Relaxed crystal structures

W4Cr (R-3m), relaxed in r2SCAN:
{"group": "R-3m", "cell": {"a": 4.408, "c": 13.468}, "sites": [["Cr", "3a", 0, 0, 0], ["W", "6c", 0, 0, 0.1992], ["W", "6c", 0, 0, 0.3985]]}

Ta4Mn (R-3m), relaxed in r2SCAN:
{"group": "R-3m", "cell": {"a": 4.519, "c": 13.966}, "sites": [["Mn", "3a", 0, 0, 0], ["Ta", "6c", 0, 0, 0.1933], ["Ta", "6c", 0, 0, 0.3945]]}

MnRu4 (R-3m), relaxed in r2SCAN:
{"group": "R-3m", "cell": {"a": 2.711, "c": 31.819}, "sites": [["Mn", "3a", 0, 0, 0], ["Ru", "6c", 0, 0, 0.1335], ["Ru", "6c", 0, 0, 0.2663]]}

CrRu4 (R-3m), relaxed in r2SCAN:
{"group": "R-3m", "cell": {"a": 2.703, "c": 31.972}, "sites": [["Cr", "3a", 0, 0, 0], ["Ru", "6c", 0, 0, 0.1337], ["Ru", "6c", 0, 0, 0.2663]]}

Re4Mn (R-3m), relaxed in r2SCAN:
{"group": "R-3m", "cell": {"a": 2.755, "c": 33.29}, "sites": [["Mn", "3a", 0, 0, 0], ["Re", "6c", 0, 0, 0.1318], ["Re", "6c", 0, 0, 0.2659]]}

CrRu2Rh2 (R-3m), relaxed in r2SCAN:
{"group": "R-3m", "cell": {"a": 2.711, "c": 32.029}, "sites": [["Cr", "3a", 0, 0, 0], ["Ru", "6c", 0, 0, 0.1347], ["Rh", "6c", 0, 0, 0.2672]]}

CrOs2Rh2 (R-3m), relaxed in r2SCAN:
{"group": "R-3m", "cell": {"a": 2.727, "c": 32.234}, "sites": [["Cr", "3a", 0, 0, 0], ["Os", "6c", 0, 0, 0.1343], ["Rh", "6c", 0, 0, 0.2671]]}

CrRh4 (R-3m), relaxed in r2SCAN:
{"group": "R-3m", "cell": {"a": 2.69, "c": 32.634}, "sites": [["Cr", "3a", 0, 0, 0], ["Rh", "6c", 0, 0, 0.1999], ["Rh", "6c", 0, 0, 0.3977]]}

CrRu2Rh2 (Cmcm), relaxed in r2SCAN:
{"group": "Cmcm", "cell": {"a": 13.486, "b": 4.67, "c": 4.283}, "sites": [["Cr", "4c", 0, 0.3263, 0.25], ["Rh", "8g", 0.0996, 0.828, 0.25], ["Ru", "8g", 0.2014, 0.3358, 0.25]]}

CrRu2Rh2 (I4/mmm), relaxed in r2SCAN:
{"group": "I4/mmm", "cell": {"a": 2.685, "c": 18.783}, "sites": [["Cr", "2a", 0, 0, 0], ["Rh", "4e", 0, 0, 0.4012], ["Ru", "4e", 0, 0, 0.2017]]}
